Relaxed point defects in InTa7O19 (P-6c2)

Each is one defect in a periodic cell, named by the atoms that it adds and removes. Nearby atoms may have rearranged, and its site needn't be the most stable one. Unless it was free, the lattice is the bulk crystal's, which may come from another functional.

One interstitial S atom (In6O114STa42, charge +4), loosely relaxed in r2SCAN:
163
Lattice="9.2849 5.3606 0 0 10.7213 0 0 0 20.0114" pbc="T T T"
Ta 3.126 8.974 0.053
Ta 9.037 9.127 0.185
Ta 6.419 14.247 0.306
O 5.019 4.834 0.827
O 8.77 7.194 0.793
O 2.128 3.449 0.893
O 7.971 10.509 1.027
O 8.185 14.496 1.018
O 2.532 7.376 1.101
O 4.797 9.333 1.122
O 2.021 10.26 1.118
O 5.55 12.54 1.07
O 0.051 3.652 2.401
O 3.099 5.371 2.554
O 6.267 14.281 2.616
O 0.07 10.711 2.712
O 7.039 5.767 2.949
O 7.057 8.46 2.95
O 6.159 10.715 2.936
Ta 5.085 5.17 3.039
O 4.71 7.092 2.979
Ta 8.517 7.137 3.01
O 1.464 1.874 3.11
O 3.927 3.258 3.117
O 0.843 5.732 3.11
Ta 2.279 7.169 3.129
O 0.785 8.417 3.112
Ta 5.165 8.995 3.106
Ta 2.032 10.628 3.146
Ta 8.161 10.625 3.102
O 3.778 11.394 3.056
Ta 5.324 12.516 3.105
O 7.798 12.512 3.093
Ta 8.244 14.465 3.14
Ta 1.991 3.801 3.176
O 3.16 8.973 3.197
O 4.989 5.055 4.9
O 8.648 7.154 4.882
O 8.076 10.329 4.95
O 1.926 3.953 4.983
O 2.554 6.955 4.978
O 5.137 9.269 4.977
O 1.738 10.459 4.995
O 5.621 12.527 4.97
O 8.094 14.709 4.974
O 3.126 8.919 6.743
O 0.045 3.57 6.802
O 6.22 14.296 6.848
O 1.589 1.781 6.946
O 3.868 3.076 6.929
Ta 5.124 5.228 6.877
O 6.998 5.833 6.884
Ta 2.261 7.138 6.888
O 4.72 7.139 6.95
Ta 8.47 7.148 6.855
O 0.783 8.453 6.909
Ta 5.113 9.071 6.893
Ta 2.017 10.569 6.902
Ta 8.201 10.568 6.889
O 3.893 11.176 6.907
Ta 5.359 12.504 6.885
O 7.797 12.497 6.896
Ta 8.2 14.437 6.906
Ta 2.015 3.711 6.965
O 0.796 5.818 6.966
O 6.999 8.466 6.951
O 3.14 5.348 7.134
O 0.024 10.718 7.163
O 6.222 10.718 7.157
O 1.701 3.934 8.919
O 5.081 4.853 8.879
O 2.611 7.303 8.881
O 8.783 7.321 8.874
O 4.765 9.306 8.897
O 1.962 10.17 8.891
O 8.162 10.2 8.892
O 5.707 12.666 8.887
O 7.896 14.652 8.9
In 3.114 5.391 10.037
Ta 3.102 8.929 10.019
Ta 9.263 8.941 9.991
In 0.004 10.697 10.033
In 6.173 10.737 10.038
Ta 6.218 14.302 9.997
O 0.522 1.96 11.105
O 4.528 3.909 11.083
O 1.082 4.816 11.129
O 7.292 4.799 11.14
O 3.607 7.341 11.141
O 1.458 9.275 11.139
O 7.635 9.256 11.123
O 4.204 10.171 11.135
O 6.698 12.71 11.137
O 3.069 5.355 12.744
O 6.182 10.708 12.764
O 9.266 16.065 12.767
Ta 4.197 3.698 13.038
Ta 0.846 1.774 13.059
O 2.311 3.1 13.069
Ta 1.096 5.208 13.13
O 5.418 5.813 13.071
O 1.502 7.138 13.103
O 7.708 7.134 13.071
O 5.416 8.461 13.112
Ta 7.294 9.06 13.127
Ta 4.201 10.554 13.138
O 2.317 11.183 13.102
O 8.508 11.178 13.076
O 4.604 12.499 13.052
O 8.489 13.831 13.106
Ta 7.303 5.188 13.192
Ta 3.95 7.124 13.161
Ta 1.097 9.066 13.162
Ta 7.032 12.494 13.156
O 6.16 3.563 13.317
O 3.082 8.922 13.349
O 9.278 8.92 13.301
O 0.541 1.591 15.004
O 4.115 4.039 14.972
O 4.542 10.469 15.019
O 1.265 5.137 15.087
O 7.532 5.102 15.098
O 3.704 6.893 15.052
O 7.324 9.335 15.069
O 0.995 9.373 15.062
O 6.814 12.339 15.07
O 2.222 3.136 16.695
O 3.078 8.931 16.712
Ta 0.78 1.765 16.794
O 6.08 3.569 16.845
Ta 4.102 3.694 16.755
Ta 1.097 5.21 16.941
Ta 3.942 7.149 16.923
Ta 1.101 9.101 16.943
Ta 7.277 9.095 16.917
Ta 4.174 10.574 16.869
O 2.243 11.135 16.896
O 4.501 12.503 16.92
Ta 7.036 12.533 16.946
Ta 7.26 5.194 17
O 5.405 5.84 17.017
O 7.757 7.143 16.972
O 1.525 7.15 17.04
O 5.413 8.479 16.978
O 8.502 11.179 17.026
O 8.473 13.902 17.009
O 9.268 8.914 17.15
O 6.164 10.744 17.409
O 3.082 5.319 17.485
O 9.253 5.427 17.639
O 3.68 7.405 18.928
O 1.494 9.228 18.941
O 4.132 10.247 18.894
O 6.674 12.795 18.949
O 7.083 4.752 18.964
O 7.538 9.153 19.043
O 1.395 2.101 19.068
O 3.62 3.348 19.055
O 0.981 4.926 19.193
S 2.713 2.391 19.867
In 6.048 10.796 19.901
In 3.08 5.548 19.967
In 0.121 10.625 19.988

One interstitial S atom (In6O114STa42, charge -1, atomic moments summing to 0.7 μB), loosely relaxed in r2SCAN:
163
Lattice="9.2849 5.3606 0 0 10.7213 0 0 0 20.0114" pbc="T T T"
Ta 0.055 3.554 0.008
Ta 2.994 8.841 0.023
S 4.468 12.155 0.458
O 1.693 3.887 1.084
O 5.046 4.906 1.097
O 2.482 7.218 1.069
O 8.798 7.323 1.143
O 4.667 9.082 1.1
O 8.223 10.14 1.109
O 1.948 10.194 1.128
O 7.975 14.855 1.104
O 6.281 13.135 1.354
O 6.176 10.722 2.593
O 3.082 5.342 2.736
O 0.009 0.008 2.919
O 1.755 1.811 3.007
O 3.931 3.165 3.028
O 6.85 5.93 2.994
O 0.69 8.295 2.958
Ta 5.376 12.542 3.043
Ta 1.968 3.749 3.127
Ta 5.047 5.194 3.121
O 0.77 5.706 3.08
Ta 2.236 7.102 3.131
Ta 8.33 7.118 3.106
O 4.565 7.159 3.118
O 6.926 8.539 3.066
Ta 4.999 9.129 3.132
Ta 8.134 10.503 3.134
Ta 2.011 10.65 3.124
Ta 8.206 14.37 3.071
O 3.01 8.92 3.211
O 3.934 11.074 3.226
O 7.744 12.44 3.242
O 0.005 3.495 3.265
O 6.243 3.631 3.461
O 2.023 3.977 5.017
O 4.731 5.146 5.018
O 2.402 6.97 5.022
O 8.609 6.991 5.004
O 5.099 9.304 5.028
O 1.729 10.45 5.016
O 7.879 10.371 5.021
O 5.512 12.297 4.965
O 8.306 14.727 4.981
O 6.175 14.281 6.699
O 3.095 8.915 6.795
O 9.278 8.931 6.797
Ta 5.328 12.482 6.83
Ta 8.156 14.467 6.833
Ta 1.982 3.705 6.905
Ta 5.052 5.202 6.88
O 6.962 5.775 6.92
Ta 2.215 7.141 6.916
Ta 8.422 7.134 6.883
Ta 5.081 9.057 6.916
Ta 1.972 10.562 6.891
Ta 8.161 10.59 6.894
O 7.738 12.512 6.895
O 1.547 1.778 6.95
O 3.853 3.095 6.953
O 0.741 5.832 6.969
O 4.657 7.129 6.991
O 6.934 8.415 6.998
O 0.758 8.474 6.975
O 3.843 11.179 6.963
O 6.182 10.707 7.248
O 3.073 5.35 7.281
O 9.278 5.358 7.298
O 1.653 3.903 8.916
O 5.062 4.826 8.894
O 2.543 7.319 8.926
O 8.731 7.321 8.917
O 4.751 9.278 8.923
O 1.968 10.204 8.916
O 8.139 10.213 8.903
O 5.655 12.683 8.877
O 7.828 14.603 8.884
In 3.091 5.357 10.022
Ta 3.086 8.942 10.016
Ta 9.266 8.936 9.991
In 6.168 10.741 10.012
Ta 6.184 14.276 9.969
In 9.265 16.065 9.965
O 0.531 1.988 11.101
O 4.523 3.91 11.093
O 1.087 4.843 11.102
O 7.311 4.841 11.077
O 3.625 7.348 11.109
O 1.422 9.273 11.106
O 7.614 9.278 11.101
O 4.193 10.209 11.112
O 6.701 12.692 11.1
O 3.075 5.371 12.715
O 9.276 5.372 12.728
O 6.172 10.73 12.718
O 2.312 3.138 13.038
O 5.406 5.84 13.026
O 7.675 7.171 13.008
O 2.352 11.231 13.043
O 8.502 11.179 13.047
O 8.503 13.813 13.03
Ta 0.872 1.785 13.089
Ta 4.203 3.736 13.11
Ta 1.104 5.204 13.118
Ta 7.29 5.245 13.072
O 1.519 7.146 13.062
Ta 3.926 7.154 13.129
O 5.394 8.5 13.075
Ta 1.073 9.067 13.112
Ta 7.288 9.096 13.104
Ta 4.21 10.575 13.133
O 4.632 12.522 13.063
Ta 7.021 12.507 13.13
O 6.188 3.598 13.242
O 9.269 8.929 13.268
O 3.066 8.951 13.259
O 0.649 1.62 14.988
O 4.129 4.006 14.987
O 1.334 5.13 15.008
O 7.588 5.173 14.954
O 3.725 6.944 14.994
O 1.026 9.391 14.982
O 7.255 9.406 15
O 4.485 10.48 15.014
O 6.788 12.338 15.002
O 3.055 8.871 16.636
O 6.129 3.653 16.66
O 0.033 3.616 16.781
Ta 7.333 5.226 16.837
Ta 0.823 1.788 16.867
Ta 4.147 3.683 16.885
Ta 1.079 5.302 16.895
O 5.527 5.982 16.933
Ta 4.026 7.145 16.888
O 7.796 7.203 16.89
O 5.421 8.567 16.901
Ta 1.091 9.115 16.88
Ta 7.332 9.155 16.88
Ta 4.196 10.513 16.908
O 8.413 11.159 16.938
Ta 6.959 12.553 16.921
O 8.439 13.927 16.864
O 2.357 3.001 16.978
O 1.334 7.185 17
O 2.312 11.127 16.954
O 4.675 12.485 16.961
O 3.07 5.38 17.113
O 9.281 5.384 17.287
O 6.157 10.745 17.478
O 4.548 4.092 18.81
O 4.034 9.915 18.803
O 6.819 12.998 18.825
O 0.564 1.959 18.918
O 1.136 4.842 18.883
O 7.322 5.014 18.893
O 3.565 7.254 18.851
O 1.357 9.23 18.913
O 7.63 9.179 18.934
In 0.043 0.045 19.975
Ta 6.257 3.736 19.952
In 3.107 5.343 20.007
In 6.162 10.408 20.009

One interstitial S atom (In6O114STa42, charge +1, atomic moments summing to 0.7 μB), loosely relaxed in r2SCAN:
163
Lattice="9.2849 5.3606 0 0 10.7213 0 0 0 20.0114" pbc="T T T"
Ta 0.144 3.481 0.011
In 3.108 5.28 0.013
Ta 2.815 8.688 0.074
O 1.757 3.829 1.09
O 5.069 4.969 1.08
O 2.291 7.181 1.099
O 8.787 7.281 1.117
O 4.4 9.103 1.099
O 1.824 10.149 1.138
O 8.403 10.241 1.092
O 5.72 12.993 1.172
O 7.861 14.726 1.158
O 6.17 10.72 2.496
O 3.075 5.358 2.713
O 9.264 5.364 2.89
O 1.718 1.819 3.036
O 6.821 5.964 3.022
O 6.929 8.576 3.022
O 3.927 11.139 3.03
O 3.923 3.174 3.083
Ta 5.029 5.206 3.132
Ta 8.316 7.124 3.118
O 4.532 7.183 3.064
O 0.669 8.276 3.061
Ta 4.976 9.142 3.052
Ta 8.122 10.487 3.14
Ta 1.982 10.666 3.119
O 7.655 12.45 3.075
Ta 5.402 12.537 3.115
Ta 8.215 14.377 3.13
Ta 1.976 3.759 3.166
O 0.768 5.705 3.17
Ta 2.232 7.103 3.209
O 9.282 8.859 3.221
O 6.234 3.632 3.346
O 2.979 8.946 3.299
O 2.033 3.986 5.039
O 4.765 5.163 5.022
O 8.599 6.996 4.997
O 5.08 9.364 4.955
O 7.859 10.44 5.007
O 1.701 10.505 5.004
O 5.556 12.308 4.996
O 8.232 14.726 5.012
O 2.436 6.922 5.062
O 6.169 3.589 6.735
O 3.067 8.929 6.756
O 9.278 8.94 6.759
Ta 1.981 3.718 6.932
Ta 5.056 5.249 6.903
Ta 2.199 7.146 6.945
Ta 8.403 7.157 6.891
O 6.933 8.481 6.937
Ta 5.053 9.107 6.851
Ta 1.964 10.592 6.884
Ta 8.149 10.58 6.905
O 3.857 11.172 6.926
Ta 5.328 12.514 6.883
O 7.721 12.512 6.941
Ta 8.153 14.459 6.885
O 1.56 1.793 6.979
O 3.846 3.092 6.977
O 0.734 5.828 6.986
O 6.939 5.832 6.961
O 4.651 7.171 6.975
O 0.735 8.458 6.982
O 3.079 5.363 7.315
O 9.269 5.371 7.266
O 6.17 10.724 7.28
O 1.643 3.908 8.927
O 5.065 4.845 8.914
O 2.531 7.331 8.934
O 8.726 7.345 8.904
O 4.73 9.282 8.888
O 1.962 10.208 8.9
O 8.143 10.202 8.904
O 5.654 12.7 8.9
O 7.835 14.639 8.905
Ta 6.186 3.583 9.995
In 3.09 5.355 10.026
In 9.272 5.371 9.993
Ta 3.09 8.942 9.979
Ta 9.267 8.939 10.017
In 6.189 10.732 9.967
O 0.522 1.981 11.1
O 4.53 3.916 11.11
O 1.106 4.85 11.109
O 7.304 4.847 11.105
O 3.64 7.356 11.104
O 1.445 9.291 11.102
O 7.614 9.295 11.117
O 4.225 10.231 11.081
O 6.72 12.693 11.106
O 3.094 5.377 12.722
O 9.279 5.374 12.736
O 6.187 10.739 12.759
O 1.545 7.164 13.045
O 5.423 8.474 13.038
Ta 4.199 10.604 13.038
O 2.334 11.221 13.027
O 4.603 12.528 13.042
O 8.521 13.844 13.048
Ta 0.845 1.8 13.109
O 2.313 3.141 13.064
Ta 4.202 3.735 13.112
Ta 1.123 5.223 13.12
Ta 7.303 5.229 13.109
O 5.421 5.841 13.06
Ta 3.947 7.16 13.106
O 7.716 7.164 13.053
Ta 1.11 9.09 13.098
Ta 7.285 9.091 13.122
O 8.536 11.221 13.066
Ta 7.061 12.516 13.097
O 3.101 8.965 13.244
O 6.192 3.583 13.256
O 9.27 8.954 13.257
O 0.62 1.607 14.986
O 4.196 4.015 15.006
O 1.398 5.114 15.002
O 7.564 5.141 15.001
O 3.722 7.022 15.011
O 1.1 9.363 14.991
O 7.244 9.393 15.026
O 4.511 10.467 14.963
O 6.805 12.328 15.005
O 0.037 3.559 16.711
O 6.197 3.627 16.801
Ta 4.256 10.526 16.778
O 2.403 11.229 16.832
Ta 0.924 1.763 16.855
Ta 4.215 3.729 16.882
Ta 1.119 5.204 16.884
Ta 7.318 5.274 16.878
O 1.476 7.131 16.936
Ta 3.951 7.152 16.886
O 3.062 8.939 16.853
Ta 1.055 9.044 16.863
Ta 7.337 9.118 16.901
O 4.72 12.495 16.948
Ta 6.997 12.52 16.868
O 8.491 13.814 16.861
O 2.375 3.092 16.957
O 5.449 5.906 16.969
O 7.691 7.199 16.971
O 5.384 8.575 16.958
O 8.468 11.138 16.979
O 0.016 0.013 17.217
O 3.102 5.366 17.199
O 6.171 10.729 17.488
O 0.628 1.921 18.891
O 4.542 3.928 18.899
O 1.198 4.794 18.887
O 7.365 4.967 18.912
O 3.555 7.263 18.915
O 1.256 9.178 18.916
O 7.8 9.243 18.911
O 3.813 10.255 18.909
O 6.92 12.874 18.927
In 6.832 10.94 19.904
Ta 6.224 3.722 20.007
In 9.268 5.36 20
S 4.401 11.327 19.96

One interstitial S atom (In6O114STa42, charge +3, atomic moments summing to 0.8 μB), relaxed in r2SCAN:
163
Lattice="9.2849 5.3606 0 0 10.7213 0 0 0 20.0114" pbc="T T T"
Ta 3.205 8.884 0.028
Ta 6.123 14.23 0.044
Ta 0.098 4.37 0.136
In 0.017 9.872 0.079
O 1.934 4.177 0.94
O 8.335 6.39 0.914
O 8.165 10.852 1.041
O 5.143 4.889 1.145
O 4.797 9.246 1.11
O 1.955 10.019 1.138
O 5.559 12.635 1.1
O 2.659 7.274 1.155
O 7.803 14.32 1.194
O 9.262 8.835 2.259
O 6.165 10.674 2.729
O 0.023 10.575 2.837
O 3.153 5.34 2.903
O 1.407 1.739 3.015
O 3.746 2.949 2.974
Ta 1.995 3.685 2.988
O 4.884 7.155 3.025
O 0.657 8.257 3.048
O 0.761 5.612 3.088
Ta 2.15 7.064 3.128
O 7.096 8.52 3.071
Ta 8.119 10.466 3.134
O 3.836 11.114 3.082
O 6.123 3.535 3.228
Ta 5.138 5.273 3.155
O 7.066 5.748 3.2
Ta 8.534 7.063 3.168
Ta 5.08 9.062 3.16
Ta 2 10.494 3.156
Ta 5.318 12.451 3.161
Ta 8.11 14.352 3.239
O 3.094 8.83 3.258
O 7.646 12.406 3.277
O 1.823 3.848 4.889
O 4.85 5.065 5.02
O 2.455 6.959 4.996
O 8.696 7.146 4.984
O 5.135 9.335 5.016
O 8.049 10.282 4.993
O 1.717 10.413 5.011
O 5.477 12.319 5.034
O 8.19 14.682 5.079
O 3.107 8.928 6.737
Ta 1.956 3.743 6.81
O 6.197 14.259 6.832
O 1.531 1.781 6.924
O 3.824 3.098 6.908
Ta 5.083 5.196 6.908
O 0.791 5.765 6.89
Ta 2.254 7.135 6.89
O 9.271 8.912 6.924
Ta 5.09 9.048 6.929
Ta 1.982 10.577 6.925
Ta 8.166 10.57 6.913
Ta 5.283 12.498 6.94
O 6.964 5.812 6.955
O 4.651 7.123 6.961
Ta 8.436 7.118 6.959
O 0.772 8.425 7.004
O 6.949 8.42 6.987
O 3.828 11.194 7.027
O 7.804 12.474 6.96
Ta 8.188 14.402 6.972
O 3.093 5.336 7.215
O 6.186 10.708 7.191
O 0.001 10.697 7.254
O 1.687 3.916 8.888
O 5.046 4.827 8.911
O 2.59 7.306 8.904
O 8.732 7.281 8.939
O 4.764 9.27 8.908
O 1.964 10.178 8.908
O 8.149 10.235 8.915
O 5.661 12.658 8.932
O 7.865 14.635 8.949
Ta 0.032 3.595 9.934
Ta 6.186 3.586 10.047
In 3.117 5.353 9.995
Ta 3.106 8.923 10.007
In 6.188 10.742 10.062
In 9.279 16.049 10.053
O 0.584 2.011 11.086
O 4.552 3.932 11.144
O 1.126 4.848 11.091
O 7.293 4.847 11.142
O 3.643 7.344 11.124
O 1.449 9.268 11.115
O 7.678 9.278 11.107
O 4.211 10.193 11.11
O 6.731 12.741 11.135
O 0.018 0.02 12.708
O 6.195 10.742 12.705
O 3.111 5.393 12.767
Ta 0.878 1.817 13.026
O 2.348 3.122 13.024
O 2.349 11.221 13.042
O 8.523 11.211 13.049
Ta 1.123 5.247 13.066
O 5.471 5.859 13.091
O 1.498 7.173 13.056
Ta 4.009 7.164 13.114
O 7.767 7.17 13.067
O 5.458 8.494 13.058
Ta 1.123 9.09 13.111
Ta 7.332 9.104 13.084
Ta 4.22 10.598 13.116
O 4.652 12.534 13.075
Ta 7.041 12.527 13.14
O 8.507 13.882 13.108
Ta 4.212 3.743 13.153
Ta 7.344 5.222 13.165
O 0.029 3.599 13.272
O 6.193 3.612 13.342
O 3.108 8.945 13.295
O 0.684 1.673 15.012
O 1.402 5.102 14.982
O 3.813 6.978 15.022
O 7.322 9.405 15.003
O 1.065 9.473 15
O 4.482 10.487 15.005
O 6.788 12.356 15.014
O 4.094 4 15.055
O 7.643 5.195 15.075
O 6.151 3.645 16.732
Ta 0.783 1.834 16.809
Ta 1.162 5.366 16.808
O 1.486 7.247 16.79
O 3.134 8.933 16.795
O 0.043 3.692 16.926
Ta 4.139 3.667 16.925
Ta 7.364 5.227 16.95
Ta 4.082 7.171 16.874
Ta 1.164 9.202 16.859
Ta 7.353 9.243 16.865
Ta 4.218 10.579 16.88
O 2.27 11.143 16.933
O 8.517 11.269 16.862
Ta 7.07 12.602 16.876
O 7.875 7.238 16.989
O 5.489 8.566 16.966
O 4.531 12.521 16.972
O 8.518 13.982 16.958
O 5.58 5.976 17.07
O 2.272 3.098 17.15
O 6.181 10.822 17.215
O 3.125 5.413 17.286
O 0.036 0.106 17.571
O 4.543 3.939 18.92
O 1.033 5.389 18.935
O 3.77 7.34 18.921
O 1.503 9.036 18.903
O 4.196 10.228 18.918
O 6.664 12.719 18.865
O 7.319 4.661 18.963
O 7.597 9.574 18.973
O 0.104 2.46 19.361
S 7.936 7.32 19.79
In 3.337 5.484 19.983
In 6.088 10.832 19.963

One interstitial Na atom (In6NaO114Ta42, charge -1), loosely relaxed in r2SCAN:
163
Lattice="9.2849 5.3606 0 0 10.7213 0 0 0 20.0114" pbc="T T T"
Ta 0.089 3.521 -0.002
Ta 6.187 3.657 0.005
In 3.1 5.385 0.02
Na 3.12 12.466 0.324
O 1.865 3.762 1.082
O 5.047 4.977 1.105
O 2.458 7.254 1.113
O 8.8 7.276 1.115
O 1.961 10.277 1.091
O 7.841 14.672 1.127
O 4.512 9.12 1.182
O 8.451 10.061 1.187
O 5.534 12.95 1.155
O 6.203 10.713 2.657
O 3.093 5.354 2.785
O 0.003 10.709 2.799
O 1.624 1.775 3.039
O 0.747 8.433 3.046
O 6.963 8.487 3.034
O 3.888 11.164 3.004
O 7.722 12.491 3.032
O 3.88 3.105 3.116
Ta 2.001 3.726 3.149
Ta 5.07 5.224 3.123
O 0.774 5.787 3.109
O 6.942 5.846 3.063
Ta 2.239 7.136 3.129
Ta 8.42 7.138 3.112
O 4.637 7.156 3.11
Ta 5.055 9.099 3.089
Ta 8.178 10.537 3.106
Ta 1.975 10.571 3.138
Ta 5.379 12.506 3.115
Ta 8.174 14.436 3.121
O 0.034 3.529 3.347
O 6.204 3.595 3.33
O 3.063 8.931 3.35
O 2.063 3.993 5.04
O 4.799 5.124 5.028
O 2.441 6.936 5.031
O 8.645 6.941 5.01
O 5.113 9.378 4.996
O 1.706 10.495 5.024
O 7.905 10.455 5.004
O 5.559 12.314 5.01
O 8.234 14.715 5.014
O 0.009 3.561 6.761
O 3.092 8.929 6.756
O 6.196 14.291 6.758
Ta 1.993 3.722 6.915
Ta 5.076 5.222 6.899
Ta 2.238 7.134 6.901
Ta 8.427 7.136 6.888
O 6.955 8.46 6.942
Ta 5.077 9.09 6.873
Ta 1.985 10.583 6.91
Ta 8.169 10.567 6.888
Ta 5.342 12.501 6.894
O 7.757 12.501 6.948
Ta 8.18 14.439 6.896
O 1.575 1.786 6.979
O 3.866 3.092 6.984
O 0.767 5.805 6.978
O 6.956 5.819 6.97
O 4.66 7.153 6.967
O 0.762 8.447 6.976
O 3.868 11.175 6.951
O 3.102 5.355 7.315
O 0.003 10.714 7.283
O 6.194 10.714 7.275
O 1.663 3.901 8.926
O 5.084 4.834 8.917
O 2.562 7.331 8.919
O 8.744 7.327 8.906
O 4.752 9.273 8.899
O 1.985 10.205 8.912
O 8.162 10.188 8.904
O 5.669 12.682 8.906
O 7.855 14.616 8.908
In 3.101 5.356 10.011
Ta 3.106 8.928 10.011
Ta 9.284 8.928 10.012
In 0.003 10.715 10.013
In 6.193 10.715 10.011
Ta 6.198 14.286 10.012
O 0.544 1.966 11.095
O 4.532 3.896 11.104
O 1.114 4.84 11.109
O 7.311 4.835 11.096
O 3.65 7.324 11.105
O 1.446 9.259 11.097
O 7.634 9.27 11.113
O 4.23 10.189 11.109
O 6.724 12.683 11.113
O 3.099 5.356 12.729
O 0.005 10.714 12.703
O 6.195 10.716 12.737
O 2.331 3.102 13.04
O 5.443 5.832 13.042
O 1.527 7.143 13.043
O 7.729 7.149 13.04
O 2.349 11.183 13.038
O 8.512 13.827 13.047
Ta 0.868 1.768 13.114
Ta 4.205 3.708 13.115
Ta 1.126 5.209 13.127
Ta 7.32 5.21 13.12
Ta 3.965 7.133 13.122
O 5.427 8.473 13.07
Ta 1.108 9.069 13.118
Ta 7.31 9.079 13.131
Ta 4.224 10.559 13.132
O 8.527 11.182 13.07
O 4.633 12.501 13.066
Ta 7.045 12.495 13.14
O 3.097 8.926 13.249
O 0.011 3.568 13.26
O 6.191 3.575 13.252
O 0.662 1.572 14.984
O 4.148 3.996 14.995
O 1.403 5.124 15.004
O 7.594 5.132 14.987
O 3.747 6.951 15
O 1.052 9.354 14.988
O 7.273 9.366 15.012
O 4.492 10.458 15.01
O 6.815 12.322 15.017
O 0.052 3.562 16.673
O 6.175 3.604 16.672
O 3.079 8.903 16.685
Ta 0.875 1.76 16.882
Ta 4.207 3.708 16.886
Ta 1.123 5.213 16.9
Ta 7.319 5.215 16.89
Ta 3.969 7.141 16.894
O 7.754 7.156 16.915
Ta 1.102 9.069 16.893
Ta 7.342 9.092 16.909
Ta 4.231 10.529 16.91
O 2.344 11.162 16.896
Ta 7.024 12.512 16.924
O 8.497 13.841 16.909
O 2.362 3.069 16.957
O 5.457 5.868 16.966
O 1.489 7.139 16.958
O 5.422 8.509 16.983
O 8.504 11.158 16.98
O 4.659 12.488 16.987
O 3.105 5.359 17.209
O 0.003 10.718 17.237
O 6.199 10.713 17.366
O 7.885 9.095 18.833
O 6.737 12.964 18.839
O 0.752 1.863 18.937
O 4.476 3.909 18.917
O 1.192 4.821 18.905
O 7.32 4.96 18.905
O 3.592 7.304 18.889
O 1.303 9.211 18.919
O 3.943 10.137 18.858
Ta 3.017 8.884 20.006
In 6.26 10.68 20.007
In 9.26 16.061 19.987

One interstitial Na atom (In6NaO114Ta42, atomic moments summing to 0.8 μB), loosely relaxed in r2SCAN:
163
Lattice="9.2849 5.3606 0 0 10.7213 0 0 0 20.0114" pbc="T T T"
Ta 0.05 3.544 -0.002
Ta 6.189 3.612 0.004
In 3.101 5.388 0.011
Na 3.087 12.49 0.311
O 1.808 3.785 1.071
O 5.057 4.915 1.095
O 2.505 7.297 1.105
O 8.778 7.298 1.108
O 4.636 9.182 1.127
O 8.332 10.127 1.137
O 1.991 10.29 1.083
O 5.527 12.815 1.1
O 7.836 14.644 1.12
O 6.202 10.714 2.622
O 3.094 5.356 2.749
O 0.004 10.708 2.77
O 1.625 1.779 3.026
O 0.744 8.425 3.039
O 6.965 8.494 3.048
O 3.893 11.158 3.024
O 7.717 12.489 3.044
O 3.877 3.098 3.072
Ta 2.001 3.73 3.141
Ta 5.071 5.226 3.115
O 0.771 5.786 3.071
O 6.939 5.848 3.052
Ta 2.237 7.134 3.123
Ta 8.415 7.135 3.113
O 4.645 7.16 3.076
Ta 5.061 9.101 3.094
Ta 8.171 10.539 3.11
Ta 1.978 10.58 3.138
Ta 5.377 12.501 3.12
Ta 8.178 14.431 3.123
O 0.029 3.537 3.287
O 6.199 3.587 3.274
O 3.07 8.932 3.287
O 2.052 3.995 5.022
O 4.805 5.113 5.009
O 2.449 6.948 5.012
O 8.655 6.951 5
O 5.115 9.38 4.99
O 1.711 10.484 5.015
O 7.902 10.455 4.998
O 5.56 12.31 5.003
O 8.22 14.718 5.005
O 0.008 3.562 6.749
O 3.093 8.929 6.746
O 6.196 14.289 6.747
Ta 1.991 3.722 6.909
Ta 5.077 5.22 6.893
Ta 2.239 7.136 6.896
Ta 8.427 7.137 6.887
O 4.661 7.15 6.95
O 6.955 8.459 6.941
Ta 5.077 9.088 6.877
Ta 1.987 10.583 6.91
Ta 8.171 10.568 6.89
Ta 5.342 12.502 6.896
O 7.757 12.5 6.947
Ta 8.18 14.438 6.896
O 1.577 1.786 6.967
O 3.864 3.093 6.966
O 0.769 5.807 6.962
O 6.956 5.819 6.957
O 0.76 8.445 6.964
O 3.868 11.175 6.951
O 3.102 5.355 7.294
O 0.004 10.714 7.269
O 6.194 10.713 7.266
O 1.661 3.906 8.916
O 5.08 4.829 8.907
O 2.569 7.33 8.91
O 8.754 7.327 8.901
O 4.75 9.274 8.896
O 1.98 10.196 8.908
O 8.163 10.186 8.901
O 5.67 12.683 8.904
O 7.852 14.624 8.904
Ta 0.002 3.567 10.011
In 3.102 5.355 10.009
Ta 3.104 8.926 10.011
In 0.004 10.715 10.015
In 6.194 10.714 10.01
Ta 6.198 14.288 10.012
O 0.538 1.964 11.104
O 4.537 3.904 11.11
O 1.121 4.832 11.114
O 7.315 4.829 11.106
O 3.641 7.323 11.111
O 1.449 9.264 11.108
O 7.636 9.271 11.115
O 4.23 10.186 11.113
O 6.722 12.684 11.117
O 3.1 5.355 12.744
O 0.006 10.713 12.724
O 6.195 10.716 12.748
Ta 0.867 1.769 13.118
O 2.332 3.1 13.054
Ta 4.206 3.706 13.117
Ta 1.126 5.208 13.128
Ta 7.319 5.208 13.125
O 5.444 5.833 13.055
O 1.527 7.142 13.057
Ta 3.966 7.133 13.123
O 7.729 7.146 13.057
O 5.428 8.471 13.071
Ta 1.111 9.069 13.125
Ta 7.311 9.076 13.128
Ta 4.224 10.559 13.129
O 2.347 11.184 13.055
O 8.528 11.183 13.072
O 4.632 12.5 13.067
Ta 7.047 12.495 13.137
O 8.514 13.827 13.064
O 0.01 3.567 13.268
O 3.099 8.926 13.263
O 6.192 14.294 13.264
O 0.654 1.583 15.001
O 4.162 3.998 15.006
O 1.399 5.109 15.014
O 7.587 5.12 15.005
O 3.739 6.96 15.01
O 1.065 9.354 15.007
O 7.274 9.368 15.018
O 4.497 10.458 15.016
O 6.814 12.319 15.024
O 0.044 3.563 16.735
O 6.178 3.595 16.735
O 3.084 8.911 16.744
Ta 0.87 1.758 16.888
Ta 4.2 3.701 16.887
Ta 1.123 5.22 16.9
Ta 7.32 5.215 16.896
Ta 3.978 7.139 16.894
Ta 1.101 9.068 16.901
Ta 7.338 9.096 16.905
Ta 4.234 10.533 16.904
O 2.348 11.166 16.936
Ta 7.025 12.506 16.918
O 8.497 13.835 16.941
O 2.359 3.065 16.969
O 5.464 5.873 16.975
O 1.486 7.141 16.969
O 7.754 7.158 16.951
O 5.422 8.515 16.97
O 8.499 11.153 16.966
O 4.665 12.486 16.973
O 3.107 5.359 17.241
O 0.003 10.716 17.272
O 6.198 10.712 17.402
O 0.701 1.902 18.946
O 4.482 3.875 18.924
O 1.162 4.832 18.912
O 7.31 4.899 18.913
O 3.615 7.324 18.896
O 1.361 9.233 18.927
O 7.767 9.165 18.884
O 4.056 10.215 18.912
O 6.749 12.826 18.895
Ta 3.057 8.907 20.007
In 6.244 10.688 19.999
In 9.26 16.058 19.996
